Relaxed structures from a DFT study of CH3CH2CH3 adsorbed on Al/Sc-terminated Al3Sc(111)

They can include metastable forms and reference structures, such as a clean host or a free molecule. Learned potentials proposed many of the starting structures, and made any amorphous part.

A slab (Al48C3H8Sc16), relaxed in rev-vdW-DF2 with the first 32 atoms held:
75
Lattice="11.5808 0 0 -5.7904 10.0292 0 0 0 25" pbc="T T F"
Sc 0 0 6
Al 2.895 0 6
Sc 5.79 0 6
Al 8.686 0 6
Al -1.448 2.507 6
Al 1.448 2.507 6
Al 4.343 2.507 6
Al 7.238 2.507 6
Sc -2.895 5.015 6
Al 0 5.015 6
Sc 2.895 5.015 6
Al 5.79 5.015 6
Al -4.343 7.522 6
Al -1.448 7.522 6
Al 1.448 7.522 6
Al 4.343 7.522 6
Al 1.448 0.836 8.364
Al 4.343 0.836 8.364
Al 7.238 0.836 8.364
Al 10.133 0.836 8.364
Sc 0 3.343 8.364
Al 2.895 3.343 8.364
Sc 5.79 3.343 8.364
Al 8.686 3.343 8.364
Al -1.448 5.85 8.364
Al 1.448 5.85 8.364
Al 4.343 5.85 8.364
Al 7.238 5.85 8.364
Sc -2.895 8.358 8.364
Al 0 8.358 8.364
Sc 2.895 8.358 8.364
Al 5.79 8.358 8.364
Sc 2.888 1.675 10.713
Sc 8.684 1.674 10.713
Sc -0.004 6.687 10.715
Sc 5.785 6.689 10.717
Al -0.003 1.707 10.769
Al 5.786 1.695 10.785
Al -1.426 4.166 10.763
Al 1.414 4.163 10.769
Al 4.365 4.166 10.767
Al 7.203 4.163 10.771
Al -2.9 6.723 10.771
Al 2.892 6.724 10.773
Al -4.321 9.18 10.767
Al -1.47 9.186 10.785
Al 1.457 9.189 10.781
Al 4.308 9.177 10.773
Sc 11.577 0.002 13.056
Sc 2.892 5.015 13.058
Sc 8.683 5.015 13.056
Sc 5.787 0 13.156
Al -1.429 2.526 13.241
Al 4.352 2.539 13.212
Al 7.23 2.533 13.219
Al -0.008 4.989 13.241
Al 5.782 4.99 13.243
Al -4.329 7.54 13.244
Al -1.481 7.516 13.216
Al 1.478 7.53 13.212
Al -2.917 10.001 13.213
Al 2.899 10.002 13.217
Al 1.431 2.515 13.257
Al 4.33 7.53 13.261
H -0.253 9.158 15.447
H 5.999 0.88 15.457
C 5.761 0.003 16.103
H 3.656 0.564 16.275
H 2.07 9.471 16.322
C 4.514 0.326 16.921
C 1.197 9.704 16.949
H 7.25 0.524 17.598
H 4.694 1.192 17.578
H 1.002 8.834 17.595
H -1.557 9.501 17.557

A slab (Al48C3H8Sc16), relaxed in rev-vdW-DF2 with the first 32 atoms held:
75
Lattice="11.5808 0 0 -5.7904 10.0292 0 0 0 25" pbc="T T F"
Sc 0 0 6
Al 2.895 0 6
Sc 5.79 0 6
Al 8.686 0 6
Al -1.448 2.507 6
Al 1.448 2.507 6
Al 4.343 2.507 6
Al 7.238 2.507 6
Sc -2.895 5.015 6
Al 0 5.015 6
Sc 2.895 5.015 6
Al 5.79 5.015 6
Al -4.343 7.522 6
Al -1.448 7.522 6
Al 1.448 7.522 6
Al 4.343 7.522 6
Al 1.448 0.836 8.364
Al 4.343 0.836 8.364
Al 7.238 0.836 8.364
Al 10.133 0.836 8.364
Sc 0 3.343 8.364
Al 2.895 3.343 8.364
Sc 5.79 3.343 8.364
Al 8.686 3.343 8.364
Al -1.448 5.85 8.364
Al 1.448 5.85 8.364
Al 4.343 5.85 8.364
Al 7.238 5.85 8.364
Sc -2.895 8.358 8.364
Al 0 8.358 8.364
Sc 2.895 8.358 8.364
Al 5.79 8.358 8.364
Sc 2.889 1.675 10.713
Sc 8.684 1.674 10.713
Sc -0.003 6.687 10.714
Sc 5.786 6.689 10.717
Al -0.003 1.707 10.769
Al 5.786 1.695 10.785
Al -1.426 4.166 10.763
Al 1.415 4.163 10.769
Al 4.365 4.166 10.767
Al 7.204 4.163 10.771
Al -2.899 6.723 10.771
Al 2.892 6.724 10.773
Al -4.321 9.18 10.767
Al -1.47 9.186 10.784
Al 1.457 9.188 10.781
Al 4.308 9.177 10.773
Sc 11.578 0.002 13.057
Sc 2.892 5.015 13.058
Sc 8.684 5.015 13.056
Sc 5.788 0 13.156
Al -1.429 2.526 13.241
Al 4.354 2.539 13.214
Al 7.23 2.535 13.217
Al -0.008 4.989 13.241
Al 5.782 4.991 13.243
Al -4.328 7.54 13.244
Al -1.479 7.515 13.215
Al 1.477 7.53 13.213
Al -2.917 10.002 13.213
Al 2.9 10.001 13.216
Al 1.431 2.516 13.257
Al 4.33 7.529 13.262
H -0.386 9.214 15.431
H 6.143 0.839 15.465
C 5.762 0.005 16.098
H 3.774 0.894 16.267
H 1.953 9.142 16.318
C 4.578 0.513 16.915
C 1.122 9.499 16.945
H -1.632 9.736 17.536
H 7.302 0.255 17.611
H 4.889 1.33 17.585
H 0.786 8.66 17.573

A slab (Al48C3H8Sc16), relaxed in rev-vdW-DF2 with the first 32 atoms held:
75
Lattice="11.5808 0 0 -5.7904 10.0292 0 0 0 25" pbc="T T F"
Sc 0 0 6
Al 2.895 0 6
Sc 5.79 0 6
Al 8.686 0 6
Al -1.448 2.507 6
Al 1.448 2.507 6
Al 4.343 2.507 6
Al 7.238 2.507 6
Sc -2.895 5.015 6
Al 0 5.015 6
Sc 2.895 5.015 6
Al 5.79 5.015 6
Al -4.343 7.522 6
Al -1.448 7.522 6
Al 1.448 7.522 6
Al 4.343 7.522 6
Al 1.448 0.836 8.364
Al 4.343 0.836 8.364
Al 7.238 0.836 8.364
Al 10.133 0.836 8.364
Sc 0 3.343 8.364
Al 2.895 3.343 8.364
Sc 5.79 3.343 8.364
Al 8.686 3.343 8.364
Al -1.448 5.85 8.364
Al 1.448 5.85 8.364
Al 4.343 5.85 8.364
Al 7.238 5.85 8.364
Sc -2.895 8.358 8.364
Al 0 8.358 8.364
Sc 2.895 8.358 8.364
Al 5.79 8.358 8.364
Sc 2.89 1.675 10.713
Sc 8.683 1.675 10.713
Sc -0.004 6.686 10.715
Sc 5.786 6.689 10.718
Al -0.003 1.709 10.77
Al 5.787 1.696 10.783
Al -1.426 4.167 10.765
Al 1.416 4.164 10.769
Al 4.365 4.167 10.767
Al 7.204 4.165 10.773
Al -2.898 6.724 10.774
Al 2.891 6.725 10.774
Al -4.322 9.181 10.766
Al -1.471 9.183 10.784
Al 1.457 9.187 10.778
Al 4.309 9.178 10.771
Sc -0.002 0.002 13.057
Sc 5.788 0.003 13.142
Sc -2.896 5.016 13.058
Sc 2.892 5.016 13.058
Al -1.43 2.528 13.242
Al 4.358 2.54 13.216
Al 7.226 2.533 13.224
Al -0.007 4.988 13.239
Al 5.783 4.993 13.246
Al -4.325 7.54 13.244
Al -1.466 7.522 13.242
Al 1.469 7.532 13.228
Al -2.917 10.002 13.207
Al 2.905 10.001 13.202
Al 1.432 2.518 13.256
Al 4.327 7.53 13.26
H 6.626 0.106 15.395
H -0.952 9.915 15.682
C 5.812 0.106 16.157
H 5.452 2.233 16.199
H 7.913 1.902 16.61
H 0.255 9.291 16.825
C 5.802 1.445 16.889
C 7.181 1.818 17.43
H 5.067 1.406 17.711
H 7.16 2.781 17.959
H 7.554 1.054 18.131

A slab (Al48C3H8Sc16), relaxed in rev-vdW-DF2 with the first 32 atoms held:
75
Lattice="11.5808 0 0 -5.7904 10.0292 0 0 0 25" pbc="T T F"
Sc 0 0 6
Al 2.895 0 6
Sc 5.79 0 6
Al 8.686 0 6
Al -1.448 2.507 6
Al 1.448 2.507 6
Al 4.343 2.507 6
Al 7.238 2.507 6
Sc -2.895 5.015 6
Al 0 5.015 6
Sc 2.895 5.015 6
Al 5.79 5.015 6
Al -4.343 7.522 6
Al -1.448 7.522 6
Al 1.448 7.522 6
Al 4.343 7.522 6
Al 1.448 0.836 8.364
Al 4.343 0.836 8.364
Al 7.238 0.836 8.364
Al 10.133 0.836 8.364
Sc 0 3.343 8.364
Al 2.895 3.343 8.364
Sc 5.79 3.343 8.364
Al 8.686 3.343 8.364
Al -1.448 5.85 8.364
Al 1.448 5.85 8.364
Al 4.343 5.85 8.364
Al 7.238 5.85 8.364
Sc -2.895 8.358 8.364
Al 0 8.358 8.364
Sc 2.895 8.358 8.364
Al 5.79 8.358 8.364
Sc 2.894 1.674 10.713
Sc 8.679 1.675 10.713
Sc -0.005 6.689 10.717
Sc 5.787 6.687 10.715
Al -0.004 1.695 10.785
Al 5.788 1.707 10.769
Al -1.425 4.166 10.767
Al 1.413 4.163 10.771
Al 4.365 4.166 10.763
Al 7.205 4.163 10.769
Al -2.898 6.724 10.773
Al 2.891 6.723 10.771
Al -4.333 9.189 10.781
Al -1.482 9.177 10.773
Al 1.47 9.18 10.767
Al 4.321 9.186 10.785
Sc 5.788 0.002 13.057
Sc 2.894 5.015 13.056
Sc 8.683 5.015 13.058
Sc 11.579 0 13.156
Al -1.437 2.539 13.213
Al 1.441 2.534 13.218
Al 4.362 2.526 13.241
Al -0.008 4.99 13.243
Al 5.783 4.989 13.241
Al -4.311 7.53 13.212
Al 1.462 7.54 13.244
Al 4.311 7.517 13.218
Al -2.89 10.002 13.216
Al 2.875 10.002 13.216
Al 7.222 2.515 13.258
Al -1.459 7.53 13.262
H 0.232 0.881 15.453
H 5.55 9.161 15.46
C -0.007 0.01 16.107
H 9.473 0.581 16.292
H -3.698 9.469 16.315
C 10.337 0.348 16.933
C -4.566 9.711 16.947
H 1.497 0.534 17.587
H 10.526 1.221 17.577
H -4.761 8.846 17.6
H 4.269 9.533 17.582

A slab (Al48C3H8Sc16), relaxed in rev-vdW-DF2 with the first 32 atoms held:
75
Lattice="11.5808 0 0 -5.7904 10.0292 0 0 0 25" pbc="T T F"
Sc 0 0 6
Al 2.895 0 6
Sc 5.79 0 6
Al 8.686 0 6
Al -1.448 2.507 6
Al 1.448 2.507 6
Al 4.343 2.507 6
Al 7.238 2.507 6
Sc -2.895 5.015 6
Al 0 5.015 6
Sc 2.895 5.015 6
Al 5.79 5.015 6
Al -4.343 7.522 6
Al -1.448 7.522 6
Al 1.448 7.522 6
Al 4.343 7.522 6
Al 1.448 0.836 8.364
Al 4.343 0.836 8.364
Al 7.238 0.836 8.364
Al 10.133 0.836 8.364
Sc 0 3.343 8.364
Al 2.895 3.343 8.364
Sc 5.79 3.343 8.364
Al 8.686 3.343 8.364
Al -1.448 5.85 8.364
Al 1.448 5.85 8.364
Al 4.343 5.85 8.364
Al 7.238 5.85 8.364
Sc -2.895 8.358 8.364
Al 0 8.358 8.364
Sc 2.895 8.358 8.364
Al 5.79 8.358 8.364
Sc 2.89 1.675 10.714
Sc 8.683 1.676 10.714
Sc -0.004 6.685 10.713
Sc 5.785 6.689 10.717
Al -0.003 1.709 10.769
Al 5.788 1.696 10.786
Al -1.427 4.167 10.764
Al 1.415 4.164 10.769
Al 4.364 4.168 10.767
Al 7.203 4.164 10.773
Al -2.899 6.725 10.773
Al 2.891 6.725 10.773
Al -4.322 9.181 10.765
Al -1.469 9.184 10.784
Al 1.456 9.188 10.78
Al 4.308 9.178 10.771
Sc 11.577 0.002 13.057
Sc -2.897 5.016 13.056
Sc 2.891 5.017 13.058
Sc 5.786 0.004 13.156
Al -1.431 2.529 13.241
Al 4.358 2.546 13.212
Al 7.226 2.532 13.231
Al -0.009 4.989 13.242
Al 5.784 4.995 13.245
Al -4.327 7.538 13.245
Al -1.471 7.52 13.23
Al 1.469 7.53 13.216
Al -2.924 9.997 13.199
Al 2.904 10.003 13.203
Al 1.432 2.517 13.258
Al 4.326 7.531 13.26
H 4.875 0.104 15.44
H 0.885 9.927 15.459
C 5.768 -0.001 16.101
H 6.012 2.16 16.307
H -0.273 7.866 16.29
C 5.904 1.267 16.939
C -0.178 8.756 16.929
H 6.785 1.206 17.596
H 5.017 1.407 17.576
H 0.693 8.611 17.586
H -1.075 8.814 17.564
